Relaxed point defects in GaSb (F-43m)

Each is one defect in a periodic cell, named by the atoms that it adds and removes. Nearby atoms may have rearranged, and its site needn't be the most stable one. Unless it was free, the lattice is the bulk crystal's, which may come from another functional.

One interstitial In atom (Ga27InSb27, charge +3), relaxed in r2SCAN+rVV10:
55
Lattice="9.1553 0 -9.1553 0 9.1553 -9.1553 9.1553 9.1553 0" pbc="T T T"
Sb 10.72 10.682 -16.762
Sb 13.785 13.699 -16.845
Sb 16.689 16.728 -16.695
Sb 10.639 13.612 -13.92
Sb 13.784 10.644 -13.782
Sb 16.851 13.701 -13.781
Sb 10.704 7.615 -13.727
Sb 7.604 10.634 -13.673
Sb 13.727 16.745 -13.714
Ga 12.264 12.134 -12.265
Ga 6.259 6.087 -12.216
Ga 9.215 9.145 -12.201
In 12.057 15.234 -12.071
Sb 10.689 4.582 -10.688
Sb 13.725 7.613 -10.703
Sb 7.669 7.666 -10.663
Sb 4.611 10.699 -10.65
Sb 10.694 10.711 -10.691
Sb 16.744 10.693 -10.729
Sb 7.663 13.73 -10.693
Sb 13.907 13.636 -10.649
Sb 10.503 16.991 -10.502
Ga 9.188 6.113 -9.179
Ga 12.202 9.143 -9.209
Ga 9.174 12.22 -9.167
Ga 3.063 6.174 -9.103
Ga 6.138 9.178 -9.147
Ga 6.178 2.926 -9.011
Ga 8.916 0.146 -8.937
Sb 10.672 7.66 -7.657
Sb 10.696 13.738 -7.662
Sb 7.628 4.624 -7.64
Sb 4.631 7.657 -7.618
Sb 13.672 10.636 -7.606
Sb 7.659 10.702 -7.646
Ga 8.999 2.918 -6.197
Ga 12.226 6.079 -6.244
Ga 6.11 0.067 -6.113
Ga 3.04 3.072 -6.107
Ga 0.052 6.115 -6.112
Ga 6.086 6.083 -6.084
Ga 3.06 9.125 -6.094
Ga 9.156 9.172 -6.127
Ga 6.133 12.21 -6.126
Sb 4.578 4.552 -4.579
Sb 7.626 7.645 -4.625
Sb 10.659 10.694 -4.603
Ga 3.068 6.081 -3.068
Ga 9.109 6.157 -3.061
Ga 6.094 9.116 -3.062
Ga 2.982 0.116 -2.968
Ga 0.027 3.066 -3.043
Ga 6.109 3.072 -3.042
Ga 6.112 6.109 -0.054
Ga 3.046 3.068 -0.023

One interstitial In atom (Ga27InSb27, charge -1), relaxed in r2SCAN+rVV10:
55
Lattice="9.1553 0 -9.1553 0 9.1553 -9.1553 9.1553 9.1553 0" pbc="T T T"
Sb 13.746 13.754 -16.863
Sb 10.659 10.69 -16.785
Sb 16.779 16.788 -16.79
Ga 12.168 9.138 -15.278
Sb 10.673 7.646 -13.714
Sb 13.718 10.623 -13.727
Sb 7.607 10.689 -13.73
Sb 10.572 13.738 -13.695
In 13.706 13.733 -13.731
Sb 16.858 13.745 -13.74
Sb 13.717 16.88 -13.711
Ga 9.163 3.064 -12.181
Ga 12.202 6.133 -12.185
Ga 9.129 9.163 -12.222
Ga 15.26 9.161 -12.183
Ga 6.09 12.203 -12.194
Ga 6.15 6.154 -12.128
Ga 12.095 12.1 -12.109
Sb 10.676 4.615 -10.657
Sb 7.635 7.686 -10.651
Sb 13.725 7.671 -10.658
Sb 4.557 10.694 -10.671
Sb 16.781 10.708 -10.666
Sb 7.622 13.733 -10.669
Sb 10.645 16.788 -10.664
Sb 10.594 10.628 -10.585
Sb 13.699 13.737 -10.579
Ga 12.178 3.043 -9.165
Ga 6.069 9.169 -9.152
Ga 18.284 9.157 -9.154
Ga 6.105 3.053 -9.126
Ga 3.004 6.124 -9.121
Ga 9.15 6.133 -9.136
Ga 12.228 9.191 -9.117
Ga 9.158 12.247 -9.13
Sb 7.707 10.636 -7.685
Sb 7.628 4.608 -7.615
Sb 4.576 7.643 -7.618
Sb 10.651 7.717 -7.626
Sb 13.743 10.716 -7.587
Sb 10.694 13.748 -7.593
Ga 12.11 6.152 -6.167
Ga 6.175 12.111 -6.193
Ga 9.113 3.031 -6.112
Ga 3.063 3.081 -6.071
Ga 0.012 6.124 -6.123
Ga 6.104 6.128 -6.088
Ga 15.262 9.153 -6.119
Ga 9.166 9.195 -6.048
Sb 7.627 7.667 -4.561
Sb 4.588 4.615 -4.544
Sb 10.698 10.724 -4.541
Ga 3.003 0.009 -3.013
Ga 9.086 6.107 -3.026
Ga 6.11 6.111 -0.048

One interstitial In atom (Ga27InSb27, atomic moments summing to 0.6 μB), relaxed in r2SCAN+rVV10:
55
Lattice="9.1553 0 -9.1553 0 9.1553 -9.1553 9.1553 9.1553 0" pbc="T T T"
Sb 10.66 10.689 -16.781
Sb 13.734 13.744 -16.849
Sb 16.779 16.788 -16.785
Ga 12.173 9.145 -15.27
Sb 10.667 7.648 -13.716
Sb 13.716 10.621 -13.716
Sb 7.609 10.699 -13.729
Sb 10.588 13.746 -13.7
In 13.71 13.719 -13.721
Sb 16.85 13.738 -13.732
Sb 13.723 16.87 -13.717
Ga 9.163 3.046 -12.183
Ga 12.194 6.125 -12.192
Ga 15.264 9.15 -12.177
Ga 9.135 9.174 -12.221
Ga 6.167 6.169 -12.115
Ga 12.095 12.109 -12.093
Sb 10.67 4.603 -10.665
Sb 13.716 7.656 -10.666
Sb 4.561 10.699 -10.678
Sb 16.781 10.694 -10.664
Sb 7.608 13.749 -10.671
Sb 10.658 16.789 -10.663
Sb 7.648 7.695 -10.642
Sb 10.588 10.636 -10.581
Sb 13.709 13.741 -10.581
Ga 12.178 3.043 -9.161
Ga 6.071 9.177 -9.153
Ga 6.111 3.047 -9.125
Ga 3.017 6.128 -9.113
Ga 9.147 6.117 -9.142
Ga 12.224 9.182 -9.129
Ga 18.294 9.156 -9.148
Ga 9.145 12.261 -9.135
Sb 7.703 10.639 -7.688
Sb 7.624 4.606 -7.616
Sb 4.577 7.651 -7.617
Sb 10.639 7.71 -7.644
Sb 13.736 10.704 -7.6
Sb 10.686 13.749 -7.599
Ga 12.111 6.174 -6.172
Ga 6.178 12.106 -6.186
Ga 6.114 0.01 -6.116
Ga 9.127 3.044 -6.108
Ga 3.057 3.072 -6.081
Ga 0.011 6.123 -6.113
Ga 6.099 6.126 -6.089
Ga 9.158 9.184 -6.06
Sb 4.575 4.608 -4.558
Sb 7.622 7.657 -4.566
Sb 10.693 10.705 -4.555
Ga 3.016 0.011 -3.017
Ga 6.09 3.063 -3.044
Ga 9.099 6.122 -3.02
Ga 6.102 6.123 -0.025

One interstitial In atom (Ga27InSb27, charge +2, atomic moments summing to 0.6 μB), relaxed in r2SCAN+rVV10:
55
Lattice="9.1553 0 -9.1553 0 9.1553 -9.1553 9.1553 9.1553 0" pbc="T T T"
Sb 10.719 10.673 -16.782
Sb 13.762 13.716 -16.815
Sb 16.734 16.743 -16.741
Sb 10.588 13.623 -13.888
Sb 13.768 10.677 -13.766
Sb 16.817 13.72 -13.76
Sb 13.769 16.827 -13.765
Sb 10.702 7.622 -13.731
Sb 7.614 10.648 -13.688
Ga 6.205 6.099 -12.205
Ga 9.198 9.14 -12.205
Ga 12.236 12.15 -12.231
In 12.116 15.241 -12.122
Sb 10.689 4.577 -10.689
Sb 13.728 7.618 -10.701
Sb 7.661 7.657 -10.666
Sb 4.604 10.7 -10.657
Sb 10.687 10.692 -10.682
Sb 16.768 10.68 -10.726
Sb 7.635 13.731 -10.68
Sb 13.882 13.638 -10.59
Sb 10.542 16.935 -10.536
Ga 9.181 6.101 -9.177
Ga 12.208 9.136 -9.193
Ga 6.134 9.174 -9.15
Ga 9.172 12.218 -9.166
Ga 3.071 6.132 -9.084
Ga 8.971 0.115 -8.991
Ga 6.195 2.913 -9.034
Sb 10.67 7.652 -7.654
Sb 7.632 4.614 -7.637
Sb 4.62 7.661 -7.616
Sb 7.655 10.701 -7.645
Sb 13.685 10.653 -7.617
Sb 10.68 13.735 -7.631
Ga 6.152 0.065 -6.159
Ga 9.027 2.911 -6.203
Ga 12.211 6.092 -6.199
Ga 3.048 3.065 -6.098
Ga 0.029 6.111 -6.096
Ga 6.094 6.09 -6.09
Ga 3.063 9.139 -6.088
Ga 9.159 9.168 -6.123
Ga 6.131 12.209 -6.125
Sb 4.58 4.569 -4.58
Sb 7.62 7.655 -4.613
Sb 10.661 10.699 -4.596
Ga 0.015 3.066 -3.051
Ga 3.061 6.086 -3.062
Ga 9.093 6.126 -3.067
Ga 6.086 9.132 -3.063
Ga 3.016 0.089 -3.006
Ga 6.103 3.065 -3.049
Ga 3.053 3.065 -0.014
Ga 6.096 6.104 -0.032

One interstitial In atom (Ga64InSb64, charge +1), relaxed in r2SCAN+rVV10:
129
Lattice="-12.207 0 12.207 0 12.207 12.207 -12.207 12.207 0" pbc="T T T"
Ga -6.08 6.069 0.033
Ga -9.182 9.167 0.039
Ga -0.007 3.035 3.042
Ga -9.154 6.099 3.062
Ga -3.054 6.094 3.053
Ga -6.104 9.149 3.06
Ga -12.209 9.158 3.057
Ga -9.161 12.198 3.052
Sb -4.576 4.572 4.578
Sb -7.629 7.627 4.582
Sb -10.683 10.681 4.581
Sb -13.735 13.728 4.578
Ga -6.079 0.022 6.079
Ga -9.152 3.051 6.104
Ga -12.198 6.097 6.101
Ga -6.102 6.098 6.102
Ga -0.036 6.067 6.079
Ga -3.06 9.149 6.104
Ga -15.226 9.165 6.079
Ga -9.156 9.151 6.103
Ga -12.21 12.201 6.103
Ga -6.104 12.196 6.103
Ga -9.183 15.214 6.075
Ga -15.26 15.25 6.101
Sb -7.628 4.578 7.628
Sb -10.678 7.626 7.628
Sb -4.582 7.627 7.629
Sb -13.727 10.677 7.633
Sb -7.629 10.676 7.628
Sb -16.781 13.736 7.635
Sb -10.688 13.721 7.636
Sb -13.747 16.774 7.637
Ga -15.233 12.224 9.14
Ga -12.232 15.232 9.145
Ga -9.174 0.023 9.173
Ga -6.105 3.051 9.151
Ga -15.222 6.067 9.174
Ga -9.155 6.097 9.154
Ga -3.062 6.099 9.154
Ga -12.199 9.15 9.153
Ga -6.104 9.151 9.155
Ga -0.039 9.168 9.183
Ga -9.155 12.196 9.154
Ga -3.053 12.199 9.159
Ga -6.078 15.217 9.18
Ga -18.206 9.245 9.253
Ga -9.27 18.199 9.27
Sb -10.681 4.572 10.679
Sb -13.726 7.634 10.683
Sb -7.629 7.626 10.677
Sb -10.685 10.683 10.684
Sb -4.581 10.68 10.682
Sb -16.71 10.761 10.748
Sb -19.828 13.735 10.683
Sb -13.735 13.731 10.683
Sb -7.638 13.723 10.686
Sb -16.784 16.776 10.68
Sb -13.75 19.827 10.689
Sb -10.779 16.704 10.773
Ga -9.159 3.04 12.201
Ga -12.207 6.093 12.202
Ga -6.102 6.097 12.196
Ga -15.242 9.139 12.221
Ga -9.156 9.149 12.196
Ga -3.056 9.156 12.208
Ga -18.321 12.22 12.226
Ga -12.208 12.205 12.207
Ga -6.103 12.202 12.207
Ga -9.146 15.236 12.229
Ga -3.044 15.243 12.212
Ga -15.262 15.254 12.205
Ga -12.241 18.321 12.242
Ga -12.207 24.407 12.206
Sb -13.733 4.576 13.732
Sb -16.78 7.634 13.739
Sb -10.686 7.632 13.721
Sb -19.831 10.679 13.74
Sb -13.735 10.678 13.73
Sb -7.636 10.678 13.724
Sb -22.887 13.726 13.73
Sb -16.783 13.727 13.729
Sb -10.682 13.733 13.733
Sb -4.579 13.728 13.734
Sb -19.827 16.769 13.714
Sb -13.737 16.773 13.736
Sb -7.637 16.774 13.747
Sb -16.78 19.826 13.721
Sb -13.731 22.884 13.73
Sb -10.69 19.829 13.752
Ga -9.178 6.064 15.216
Ga -12.228 9.137 15.235
Ga -6.08 9.167 15.223
Ga -9.141 12.224 15.233
Ga -18.321 15.228 15.232
Ga -15.236 18.314 15.235
Ga -15.26 12.203 15.257
Ga -12.206 15.254 15.26
Ga -6.1 15.251 15.26
Ga -15.254 24.409 15.253
Sb -10.756 10.759 16.705
Sb -16.701 16.698 16.695
Sb -19.84 19.822 16.7
Sb -13.741 7.634 16.78
Sb -16.781 10.681 16.781
Sb -19.83 13.718 16.776
Sb -13.733 13.73 16.781
Sb -7.636 13.736 16.78
Sb -22.895 16.772 16.775
Sb -10.68 16.776 16.783
Sb -13.722 19.826 16.779
Sb -16.781 22.884 16.78
Ga -9.26 9.246 18.199
Ga -18.212 18.186 18.204
Ga -12.229 12.222 18.32
Ga -15.237 15.232 18.319
Sb -13.74 10.68 19.831
Sb -16.777 13.72 19.829
Sb -10.684 13.736 19.827
Sb -19.845 16.693 19.841
Sb -13.717 16.77 19.826
Sb -22.972 19.83 19.833
In -19.844 19.804 19.837
Sb -16.708 19.82 19.834
Sb -19.836 22.952 19.832
Ga -12.204 15.248 21.364
Sb -13.73 13.726 22.886
Sb -16.777 16.773 22.894
Sb -22.886 22.883 22.887
Sb -19.834 19.83 22.969
